Relaxed structures: P-4m2 CdZnTe2(100) [zincblende (110)] on Pnma CaSnO3(100)

3 cells of CdZnTe2(100) on 2 of CaSnO3(100), with [011] along [010]; the film is strained by +2.1% and +0.3% in the plane and −0.7% along its normal. The learned potential PET-MAD placed the film on the substrate, for up to three pairs of terminations. DFT then relaxed up to 6 Å on each side of the interface, with the rest of the substrate held and the rest of the film rigid, and the same atoms of each slab alone.

The strained slab of P-4m2 CdZnTe2(100) [zincblende (110)] alone (15 Cd, 30 Te and 15 Zn atoms), relaxed in r2SCAN+rVV10:
60
Lattice="0 7.8854 0 -11.0202 0 0 0 0 33.6" pbc="T T F"
Te -5.597 0.15 6.74
Te -1.923 2.781 6.74
Te -9.268 5.408 6.74
Zn -4.4 2.36 7.519
Zn -0.724 4.989 7.52
Zn -8.074 7.617 7.52
Cd -1.003 1.431 9.036
Cd -8.35 4.058 9.036
Cd -4.677 6.688 9.036
Te -9.2 1.352 9.222
Te -5.527 3.981 9.22
Te -1.853 6.61 9.221
Te -5.647 0.223 11.321
Te -1.973 2.852 11.321
Te -9.32 5.479 11.32
Zn -8.318 0.089 11.39
Zn -4.645 2.717 11.389
Zn -0.971 5.346 11.389
Te -9.193 1.339 13.544
Cd -0.998 1.416 13.545
Cd -8.345 4.045 13.545
Te -5.52 3.968 13.544
Te -1.847 6.596 13.544
Cd -4.671 6.673 13.545
Zn -8.341 0.113 15.744
Te -5.667 0.247 15.744
Zn -4.668 2.741 15.744
Te -1.994 2.876 15.744
Zn -0.994 5.37 15.744
Te -9.341 5.504 15.744
Te -9.193 1.339 17.944
Cd -0.998 1.416 17.944
Cd -8.345 4.045 17.944
Te -5.52 3.968 17.944
Te -1.847 6.596 17.944
Cd -4.671 6.673 17.944
Zn -8.341 0.113 20.143
Te -5.667 0.247 20.144
Zn -4.668 2.741 20.143
Te -1.994 2.876 20.144
Zn -0.994 5.37 20.143
Te -9.341 5.504 20.144
Te -9.193 1.339 22.343
Cd -0.998 1.416 22.344
Cd -8.345 4.045 22.344
Te -5.52 3.968 22.343
Te -1.847 6.596 22.343
Cd -4.671 6.673 22.344
Te -5.666 0.264 24.539
Te -1.993 2.892 24.539
Te -9.339 5.521 24.539
Zn -8.348 0.141 24.584
Zn -4.675 2.769 24.584
Zn -1.001 5.398 24.584
Cd -0.729 1.039 26.159
Cd -8.076 3.668 26.159
Cd -4.402 6.296 26.159
Te -9.087 1.201 26.86
Te -5.414 3.83 26.86
Te -1.74 6.458 26.86

The interface (28 Ca, 15 Cd, 84 O, 28 Sn, 30 Te and 15 Zn atoms), relaxed in r2SCAN+rVV10:
200
Lattice="0 7.8854 0 -11.0202 0 0 0 0 56" pbc="T T F"
O -7.197 0.141 7.543
O -1.687 0.141 7.543
O -7.197 3.803 7.543
O -1.687 3.803 7.543
O -10.355 1.971 8.202
O -4.845 1.971 8.202
Ca -8.035 5.915 8.179
Ca -2.525 5.915 8.179
Sn -5.547 0.09 8.587
Sn -0.037 0.09 8.587
Ca -8.148 1.973 8.563
Ca -2.638 1.973 8.563
Sn -5.547 3.852 8.587
Sn -0.037 3.852 8.587
O -5.771 5.913 8.629
O -0.261 5.913 8.629
O -9.29 4.329 9.531
O -3.78 4.329 9.531
O -9.291 7.498 9.532
O -3.781 7.498 9.532
O -6.488 0.382 10.344
O -0.978 0.382 10.344
O -6.489 3.558 10.342
O -0.979 3.558 10.342
Ca -10.921 5.914 11.031
Ca -5.41 5.914 11.031
O -8.825 1.971 11.054
O -3.315 1.971 11.054
Sn -8.258 0.019 11.302
Sn -2.748 0.019 11.302
Sn -8.259 3.922 11.303
Sn -2.749 3.922 11.303
O -7.711 5.913 11.467
O -2.201 5.913 11.467
Ca -5.553 1.971 11.697
Ca -0.043 1.971 11.697
O -9.905 4.371 12.473
O -4.395 4.371 12.473
O -9.905 7.458 12.474
O -4.395 7.458 12.474
O -7.179 0.425 13.027
O -1.668 0.425 13.027
O -7.179 3.517 13.027
O -1.668 3.517 13.027
Ca -8.342 5.914 13.862
Ca -2.832 5.914 13.862
O -10.45 1.971 13.95
O -4.94 1.971 13.95
Sn -5.51 0 14.168
Sn 0 0 14.168
Sn -5.51 3.943 14.168
Sn 0 3.943 14.168
O -6.08 5.914 14.385
O -0.57 5.914 14.385
Ca -8.188 1.971 14.474
Ca -2.678 1.971 14.474
O -9.352 4.368 15.309
O -3.842 4.368 15.309
O -9.352 7.46 15.309
O -3.842 7.46 15.309
O -6.597 0.425 15.868
O -1.087 0.425 15.868
O -6.597 3.517 15.868
O -1.087 3.517 15.868
Ca -10.943 5.914 16.703
Ca -5.433 5.914 16.703
O -8.835 1.971 16.792
O -3.325 1.971 16.792
Sn -8.265 0 17.009
Sn -2.755 0 17.009
Sn -8.265 3.943 17.009
Sn -2.755 3.943 17.009
O -7.695 5.914 17.227
O -2.185 5.914 17.227
Ca -5.588 1.971 17.315
Ca -0.077 1.971 17.315
O -9.934 4.368 18.15
O -4.423 4.368 18.15
O -9.934 7.46 18.15
O -4.423 7.46 18.15
O -7.179 0.425 18.71
O -1.668 0.425 18.71
O -7.179 3.517 18.71
O -1.668 3.517 18.71
Ca -8.342 5.914 19.545
Ca -2.832 5.914 19.545
O -10.45 1.971 19.633
O -4.94 1.971 19.633
Sn -5.51 0 19.851
Sn 0 0 19.851
Sn -5.51 3.943 19.851
Sn 0 3.943 19.851
O -6.08 5.914 20.068
O -0.57 5.914 20.068
Ca -8.188 1.971 20.157
Ca -2.678 1.971 20.157
O -9.352 4.368 20.992
O -3.842 4.368 20.992
O -9.352 7.46 20.992
O -3.842 7.46 20.992
O -6.615 0.411 21.543
O -1.114 0.396 21.546
O -6.636 3.511 21.525
O -1.115 3.498 21.541
Ca -10.977 5.949 22.347
Ca -5.434 5.94 22.31
O -3.308 1.938 22.542
O -8.788 1.994 22.552
Sn -8.255 3.982 22.694
Sn -2.778 3.952 22.706
Sn -8.279 7.867 22.716
Sn -2.741 7.85 22.736
Ca -5.602 1.988 22.933
Ca -0.087 1.906 22.976
O -7.66 5.926 22.971
O -2.192 5.892 22.965
O -4.607 4.27 23.604
O -9.938 4.443 23.737
O -10.046 7.558 23.693
O -4.414 7.347 23.839
O -7.123 0.443 24.373
O -1.671 3.481 24.383
O -1.701 0.356 24.518
O -7.268 3.651 24.538
O -5.145 1.969 25.236
O -10.62 2.01 25.258
Sn -11.007 4.024 25.366
Sn -5.466 4 25.421
Ca -8.357 5.823 25.404
Ca -2.813 6.05 25.459
Sn -5.475 7.859 25.464
Sn -10.906 7.838 25.57
Ca -8.387 1.915 25.745
O -0.602 5.909 25.73
Ca -2.887 2.013 25.763
O -6.117 5.966 26.053
O -3.733 4.098 26.269
O -9.084 7.693 26.33
O -3.868 0.02 26.641
O -9.482 4.112 26.611
Te -0.369 0.84 28.423
Te -6.981 2.968 28.424
Cd -6.021 5.642 28.529
Cd -9.815 3.298 28.619
Cd -3.172 0.307 28.8
Te -3.293 5.497 28.793
Zn -10.225 7.269 30.435
Te -7.48 7.265 30.39
Zn -6.403 1.827 30.747
Te -11.006 4.713 30.693
Te -3.778 2.015 30.858
Zn -2.662 4.468 31.003
Cd -6.563 5.887 32.728
Te -10.898 0.483 32.811
Cd -2.687 0.489 32.935
Te -7.277 3.122 32.88
Cd -10.078 3.193 32.882
Te -3.7 5.756 33.009
Zn -6.419 1.872 35.071
Te -3.745 2.006 35.071
Zn -2.745 4.5 35.071
Te -0.071 4.635 35.071
Zn -10.092 7.129 35.071
Te -7.418 7.263 35.071
Te -10.944 0.47 37.271
Cd -2.749 0.547 37.271
Te -7.271 3.098 37.271
Cd -10.096 3.175 37.271
Te -3.598 5.727 37.271
Cd -6.422 5.804 37.271
Zn -6.419 1.872 39.471
Te -3.745 2.006 39.471
Zn -2.745 4.5 39.471
Te -0.071 4.635 39.471
Zn -10.092 7.129 39.471
Te -7.418 7.263 39.471
Te -10.944 0.47 41.67
Cd -2.749 0.547 41.671
Te -7.271 3.098 41.67
Cd -10.096 3.175 41.671
Te -3.598 5.727 41.67
Cd -6.422 5.804 41.671
Zn -6.419 1.872 43.87
Te -3.745 2.006 43.87
Zn -2.745 4.5 43.87
Te -0.071 4.635 43.87
Zn -10.092 7.129 43.87
Te -7.418 7.263 43.87
Te -10.976 0.517 46.018
Te -7.302 3.145 46.018
Te -3.629 5.774 46.018
Cd -2.789 0.604 46.163
Cd -10.136 3.233 46.163
Cd -6.462 5.861 46.163
Zn -6.177 1.519 47.715
Zn -2.504 4.147 47.715
Zn -9.85 6.776 47.715
Te -3.696 1.932 48.478
Te -0.023 4.561 48.478
Te -7.37 7.189 48.478

The strained slab of P-4m2 CdZnTe2(100) [zincblende (110)] alone (15 Cd, 30 Te and 15 Zn atoms), relaxed in r2SCAN+rVV10:
60
Lattice="0 7.8854 0 -11.0202 0 0 0 0 33.6" pbc="T T F"
Te -10.867 0.3 6.742
Te -7.196 2.928 6.745
Te -3.523 5.556 6.742
Cd -2.506 0.136 7.459
Cd -9.854 2.766 7.456
Cd -6.182 5.393 7.456
Zn -6.448 1.861 9.013
Zn -2.774 4.49 9.011
Zn -10.121 7.12 9.013
Te -3.774 1.988 9.077
Te -0.099 4.618 9.076
Te -7.447 7.245 9.075
Te -10.976 0.447 11.246
Te -7.303 3.075 11.245
Te -3.629 5.703 11.244
Cd -2.781 0.523 11.291
Cd -10.128 3.151 11.29
Cd -6.455 5.78 11.29
Zn -6.459 1.866 13.451
Te -3.785 2.001 13.451
Zn -2.786 4.495 13.451
Te -0.112 4.629 13.451
Zn -10.133 7.123 13.451
Te -7.459 7.258 13.451
Te -10.985 0.464 15.651
Cd -2.789 0.541 15.651
Te -7.311 3.093 15.651
Cd -10.136 3.17 15.651
Te -3.638 5.721 15.651
Cd -6.463 5.798 15.651
Zn -6.459 1.866 17.851
Te -3.785 2.001 17.851
Zn -2.786 4.495 17.851
Te -0.112 4.629 17.851
Zn -10.133 7.123 17.851
Te -7.459 7.258 17.851
Te -10.985 0.464 20.05
Cd -2.789 0.541 20.051
Te -7.311 3.093 20.05
Cd -10.136 3.17 20.051
Te -3.638 5.721 20.05
Cd -6.463 5.798 20.051
Zn -6.459 1.866 22.25
Te -3.785 2.001 22.25
Zn -2.786 4.495 22.25
Te -0.112 4.629 22.25
Zn -10.133 7.123 22.25
Te -7.459 7.258 22.25
Te -11.016 0.511 24.398
Te -7.343 3.14 24.398
Te -3.669 5.768 24.398
Cd -2.829 0.599 24.543
Cd -10.176 3.227 24.543
Cd -6.503 5.856 24.543
Zn -6.218 1.513 26.095
Zn -2.544 4.142 26.095
Zn -9.891 6.77 26.095
Te -3.737 1.927 26.858
Te -0.063 4.555 26.858
Te -7.41 7.184 26.858
